Relaxed surfaces of InGaP2 (I-42d)

Miller indices refer to the conventional cell with roughly a = 5.7 Å, c = 11.3 Å. A slab's termination, or an adsorbate's site, needn't be the most stable one. Unless it was free, the lattice is the bulk crystal's, which may come from another functional.

A (110) slab (6 Ga, 6 In and 12 P atoms), relaxed in r2SCAN:
24
Lattice="6.9284 0 0 -2.2545 6.5513 0 0 0 24.6177" pbc="T T F"
P 2.398 5.845 6.964
P -0.129 2.402 7.174
Ga 6.654 0.149 7.729
In 2.108 3.455 7.681
Ga -1.046 3.216 9.206
P -1.089 5.598 9.187
In 1.293 6.507 9.19
P 3.635 2.484 9.438
P 0.151 2.508 11.164
In -2.178 6.511 11.336
Ga 2.411 3.223 11.353
P 2.36 5.6 11.362
P 3.488 2.324 13.256
In -1.051 3.235 13.282
Ga 1.284 6.498 13.264
P -0.976 5.784 13.453
P 2.508 5.759 15.179
P 0.038 2.322 15.431
In 2.42 3.232 15.427
Ga -2.174 6.492 15.412
In 3.235 0.179 16.937
Ga 5.527 3.425 16.889
P -1.256 5.678 17.444
P 3.525 2.57 17.653

A (102) slab (12 Ga, 12 In and 24 P atoms), relaxed in r2SCAN:
48
Lattice="5.6905 0 0 0 16.0242 0 0 0 24.5719" pbc="T T F"
P 4.265 2.165 6.968
P 4.378 6.009 7.055
P 4.043 14.012 7.087
P 4.152 9.843 7.185
In 5.393 0.026 7.662
Ga 5.388 4.04 7.733
In 5.387 11.971 7.687
Ga 5.39 7.972 7.764
In 2.954 1.997 9.177
In 2.927 6.004 9.169
P 1.497 8.102 9.221
Ga 2.927 9.995 9.206
Ga 2.96 13.995 9.197
P 1.377 3.994 9.336
P 1.662 11.999 9.275
P 1.544 15.901 9.392
P 4.356 14.093 11.148
P 4.505 1.967 11.242
Ga 0.083 3.973 11.342
P 4.33 5.859 11.336
P 4.184 9.98 11.253
In 0.096 11.976 11.322
Ga 0.099 15.991 11.307
In 0.072 7.969 11.352
In 2.918 1.957 13.22
P 1.485 4.067 13.236
Ga 2.928 5.953 13.23
P 1.66 7.959 13.33
Ga 2.944 9.96 13.265
In 2.941 13.974 13.25
P 1.339 15.97 13.319
P 1.511 11.858 13.424
P 4.223 5.932 15.236
P 4.389 10.049 15.179
P 4.508 13.951 15.296
P 4.342 1.824 15.351
In 0.081 3.922 15.402
In 0.109 7.929 15.395
Ga 0.115 11.955 15.375
Ga 0.082 15.956 15.366
Ga 2.545 1.954 16.808
Ga 2.542 5.886 16.839
In 2.548 9.9 16.91
In 2.542 13.979 16.884
P 1.307 0.083 17.387
P 1.533 3.917 17.517
P 1.198 11.938 17.485
P 1.42 7.761 17.604

A (101) slab (12 Ga, 12 In and 24 P atoms), relaxed in r2SCAN:
48
Lattice="5.6905 0 0 0 12.6344 0 0 0 29.582" pbc="T T F"
P 4.978 11.526 7.544
In 1.784 2.797 7.812
P 4.209 6.912 8.315
In 5.48 9.128 8.297
P 0.994 0.109 8.461
Ga 3.008 11.482 9.103
Ga 5.401 5.202 9.366
P 4.363 3.076 9.493
P 1.814 9.487 9.743
Ga 2.957 7.508 10.256
Ga 5.656 1.201 10.362
P 1.509 5.681 10.785
P 4.225 12.102 11.02
In 2.933 3.681 11.551
In 0.087 10.136 11.611
P 1.297 1.854 12.237
P 4.211 8.165 12.192
In 0.081 6.259 12.847
In 2.839 12.624 13.03
P 4.315 4.302 13.626
P 1.453 10.613 13.698
Ga 2.912 8.787 14.092
Ga 0.054 2.496 14.16
P 1.66 6.868 14.729
P 4.506 0.595 14.853
Ga 2.899 4.967 15.422
Ga 0.067 11.31 15.49
P 4.298 9.485 15.884
P 1.47 3.161 15.956
In 5.684 7.474 16.552
In 2.926 1.204 16.735
P 4.143 5.61 17.346
P 1.366 11.933 17.39
In 0.088 3.782 18.031
In 2.932 9.962 17.971
P 1.379 7.996 18.562
P 4.354 1.782 18.797
Ga 2.811 6.262 19.22
Ga 0.112 12.59 19.326
P 4.659 10.61 19.839
P 1.517 4.387 20.089
Ga 2.555 2.261 20.216
Ga 0.163 8.615 20.479
P 3.839 7.354 21.121
P 1.364 0.551 21.267
In 2.635 10.969 21.285
In 4.63 4.666 21.77
P 2.133 8.571 22.038

A (103) slab (16 Ga, 16 In and 32 P atoms), relaxed in r2SCAN:
64
Lattice="5.6905 0 0 0 20.4618 0 0 0 26.8885" pbc="T T F"
P 3.844 0.214 7.676
P 2.335 5.918 7.659
P 1.506 10.133 7.893
Ga 4.8 18.568 8.232
Ga 2.783 8.2 8.267
P 1.41 14.481 8.442
In 5.024 2.253 8.531
In 2.674 12.288 8.669
P 3.852 4.673 8.838
In 2.983 16.508 8.94
P 1.253 18.514 9.248
In 0.265 6.112 9.28
Ga 2.564 0.003 9.659
P 4.589 8.229 9.665
Ga 0.256 10.131 9.921
P 1.37 2.048 10.166
P 4.664 12.104 10.25
Ga 0.263 14.139 10.513
Ga 2.759 3.931 10.846
P 4.375 15.869 11.05
In 5.661 18.014 11.393
P 1.44 5.72 11.474
P 3.98 20.018 11.63
In 3.001 7.76 11.666
P 1.455 9.758 11.949
In 5.58 1.462 12.198
In 3.091 11.71 12.289
P 1.584 13.767 12.5
P 4.214 3.557 12.675
Ga 3.012 15.583 12.953
P 1.664 17.571 13.247
Ga 5.651 5.374 13.265
P 4.51 7.387 13.642
Ga 2.805 19.584 13.623
Ga 0.167 9.375 13.935
P 1.369 0.94 14.213
P 4.429 11.191 14.388
In 0.246 13.248 14.599
In 2.735 3.035 14.69
P 4.301 15.201 14.94
In 0.156 17.198 15.223
P 1.135 4.94 15.259
P 4.286 19.238 15.414
In 2.816 6.944 15.495
P 1.529 9.089 15.838
Ga 5.604 0.565 16.042
Ga 3.109 10.819 16.375
P 1.819 12.855 16.639
P 4.216 2.449 16.722
Ga 3.101 14.827 16.967
Ga 5.409 4.493 17.23
P 1.744 16.73 17.223
P 4.098 6.445 17.64
In 3.11 18.846 17.608
In 0.137 8.451 17.948
P 1.006 20.285 18.051
In 5.52 12.671 18.219
In 2.179 2.243 18.357
P 4.255 10.477 18.447
Ga 5.628 16.759 18.622
Ga 1.955 6.39 18.656
P 4.351 14.826 18.995
P 0.999 4.283 19.213
P 5.18 19.041 19.23
